Relaxed structures from a DFT study of C2 adsorbed on Mo(321)

They can include metastable forms and reference structures, such as a clean host or a free molecule. Learned potentials proposed many of the starting structures, and made any amorphous part.

A slab (C2Mo66), relaxed in rev-vdW-DF2 with the first 30 atoms held:
68
Lattice="9.9571 0 0 -1.9914 11.1768 0 0 0 22.5" pbc="T T F"
Mo 0 0 6
Mo 7.966 1.863 6
Mo 5.974 3.726 6
Mo 3.983 5.588 6
Mo 1.991 7.451 6
Mo 0 9.314 6
Mo 2.987 0.532 6.841
Mo 0.996 2.395 6.841
Mo 8.961 4.258 6.841
Mo 6.97 6.121 6.841
Mo 4.978 7.983 6.841
Mo 2.987 9.846 6.841
Mo 5.974 1.065 7.683
Mo 3.983 2.927 7.683
Mo 1.991 4.79 7.683
Mo 0 6.653 7.683
Mo 7.966 8.516 7.683
Mo 5.974 10.379 7.683
Mo 8.961 1.597 8.525
Mo 6.97 3.46 8.525
Mo 4.978 5.322 8.525
Mo 2.987 7.185 8.525
Mo 0.996 9.048 8.525
Mo -0.996 10.911 8.525
Mo 3.983 0.266 9.366
Mo 1.991 2.129 9.366
Mo 0 3.992 9.366
Mo 7.966 5.854 9.366
Mo 5.974 7.717 9.366
Mo 3.983 9.58 9.366
Mo 6.984 0.8 10.222
Mo 4.989 2.657 10.181
Mo 3.004 4.515 10.222
Mo 1.015 6.385 10.215
Mo -0.972 8.24 10.219
Mo 6.994 10.105 10.216
Mo 0.042 1.32 11.081
Mo 8.011 3.157 11.065
Mo 6.004 5.029 11.067
Mo 4.02 6.896 11.061
Mo 2.033 8.759 11.074
Mo 0.047 10.622 11.08
Mo 3.02 1.866 11.904
Mo 1.049 3.718 11.896
Mo -0.962 5.539 11.918
Mo 7.011 7.428 11.903
Mo 5.021 9.279 11.899
Mo 3.01 11.158 11.91
Mo 5.965 2.408 12.716
Mo 8.042 0.469 12.777
Mo 3.997 4.251 12.757
Mo 2.007 6.131 12.778
Mo 0.018 7.965 12.77
Mo 8.012 9.829 12.783
Mo 0.991 1.089 13.494
Mo 6.935 4.868 13.495
Mo 4.946 6.682 13.488
Mo 2.959 8.492 13.492
Mo 1.013 10.407 13.5
Mo 8.843 2.892 13.59
Mo 1.93 3.439 14.238
Mo -0.04 5.269 14.218
Mo 7.946 7.172 14.228
Mo 5.958 8.993 14.243
Mo 4.056 10.898 14.201
Mo 3.886 1.676 14.33
C 7.202 1.917 14.492
C 5.885 1.787 14.864

A slab (C2Mo66), relaxed in rev-vdW-DF2 with the first 30 atoms held:
68
Lattice="9.9571 0 0 -1.9914 11.1768 0 0 0 22.5" pbc="T T F"
Mo 0 0 6
Mo 7.966 1.863 6
Mo 5.974 3.726 6
Mo 3.983 5.588 6
Mo 1.991 7.451 6
Mo 0 9.314 6
Mo 2.987 0.532 6.841
Mo 0.996 2.395 6.841
Mo 8.961 4.258 6.841
Mo 6.97 6.121 6.841
Mo 4.978 7.983 6.841
Mo 2.987 9.846 6.841
Mo 5.974 1.065 7.683
Mo 3.983 2.927 7.683
Mo 1.991 4.79 7.683
Mo 0 6.653 7.683
Mo 7.966 8.516 7.683
Mo 5.974 10.379 7.683
Mo 8.961 1.597 8.525
Mo 6.97 3.46 8.525
Mo 4.978 5.322 8.525
Mo 2.987 7.185 8.525
Mo 0.996 9.048 8.525
Mo -0.996 10.911 8.525
Mo 3.983 0.266 9.366
Mo 1.991 2.129 9.366
Mo 0 3.992 9.366
Mo 7.966 5.854 9.366
Mo 5.974 7.717 9.366
Mo 3.983 9.58 9.366
Mo 6.987 0.787 10.213
Mo 5.001 2.652 10.215
Mo 3.003 4.522 10.226
Mo 1.003 6.376 10.181
Mo -0.976 8.242 10.227
Mo 6.989 10.107 10.211
Mo 0.038 1.3 11.075
Mo 8.012 3.164 11.067
Mo 6.018 5.038 11.069
Mo 4.024 6.897 11.074
Mo 2.026 8.753 11.089
Mo 0.048 10.622 11.068
Mo 3.018 1.839 11.918
Mo 1.038 3.697 11.901
Mo -0.954 5.57 11.901
Mo 7.021 7.434 11.886
Mo 5.017 9.281 11.924
Mo 3.024 11.158 11.915
Mo 1.974 6.13 12.71
Mo 7.987 0.522 12.762
Mo 6.024 2.384 12.772
Mo 4.075 4.215 12.79
Mo 0.009 7.989 12.762
Mo 7.988 9.857 12.785
Mo 0.941 1.052 13.486
Mo 8.977 2.94 13.504
Mo 6.994 4.783 13.477
Mo 4.943 6.634 13.533
Mo 0.964 10.397 13.503
Mo 2.937 8.586 13.623
Mo 3.947 1.566 14.223
Mo 2.038 3.556 14.248
Mo -0.077 5.304 14.235
Mo 7.911 7.165 14.198
Mo 5.976 9.046 14.221
Mo 3.978 10.929 14.238
C 3.129 5.388 14.497
C 3.034 6.758 14.564

A slab (C2Mo66), relaxed in rev-vdW-DF2 with the first 30 atoms held:
68
Lattice="9.9571 0 0 -1.9914 11.1768 0 0 0 22.5" pbc="T T F"
Mo 0 0 6
Mo 7.966 1.863 6
Mo 5.974 3.726 6
Mo 3.983 5.588 6
Mo 1.991 7.451 6
Mo 0 9.314 6
Mo 2.987 0.532 6.841
Mo 0.996 2.395 6.841
Mo 8.961 4.258 6.841
Mo 6.97 6.121 6.841
Mo 4.978 7.983 6.841
Mo 2.987 9.846 6.841
Mo 5.974 1.065 7.683
Mo 3.983 2.927 7.683
Mo 1.991 4.79 7.683
Mo 0 6.653 7.683
Mo 7.966 8.516 7.683
Mo 5.974 10.379 7.683
Mo 8.961 1.597 8.525
Mo 6.97 3.46 8.525
Mo 4.978 5.322 8.525
Mo 2.987 7.185 8.525
Mo 0.996 9.048 8.525
Mo -0.996 10.911 8.525
Mo 3.983 0.266 9.366
Mo 1.991 2.129 9.366
Mo 0 3.992 9.366
Mo 7.966 5.854 9.366
Mo 5.974 7.717 9.366
Mo 3.983 9.58 9.366
Mo 6.994 0.792 10.218
Mo 4.998 2.646 10.205
Mo 3.005 4.517 10.209
Mo 1.014 6.367 10.226
Mo -0.973 8.242 10.208
Mo 6.997 10.109 10.212
Mo 7.997 3.172 11.035
Mo 0.038 1.31 11.092
Mo 6.01 5.029 11.073
Mo 4.017 6.899 11.065
Mo 2.027 8.747 11.067
Mo 0.039 10.626 11.073
Mo 3.031 1.847 11.921
Mo 1.032 3.706 11.929
Mo -0.983 5.567 11.915
Mo 7.011 7.439 11.896
Mo 5.013 9.284 11.896
Mo 3.024 11.142 11.902
Mo 7.985 0.505 12.746
Mo 4.061 4.264 12.744
Mo 6.019 2.377 12.751
Mo 2.01 6.086 12.801
Mo 0.025 7.976 12.764
Mo 7.991 9.834 12.765
Mo 8.903 2.939 13.508
Mo 6.951 4.837 13.468
Mo 4.942 6.687 13.49
Mo 2.942 8.51 13.493
Mo 0.991 10.387 13.488
Mo 0.998 1.013 13.596
Mo 4.013 1.597 14.222
Mo 2.054 3.437 14.238
Mo 7.95 7.214 14.247
Mo 5.946 9.014 14.212
Mo 3.971 10.872 14.206
Mo -0.08 5.429 14.332
C 0.368 2.314 15.08
C 0.099 3.622 15.295
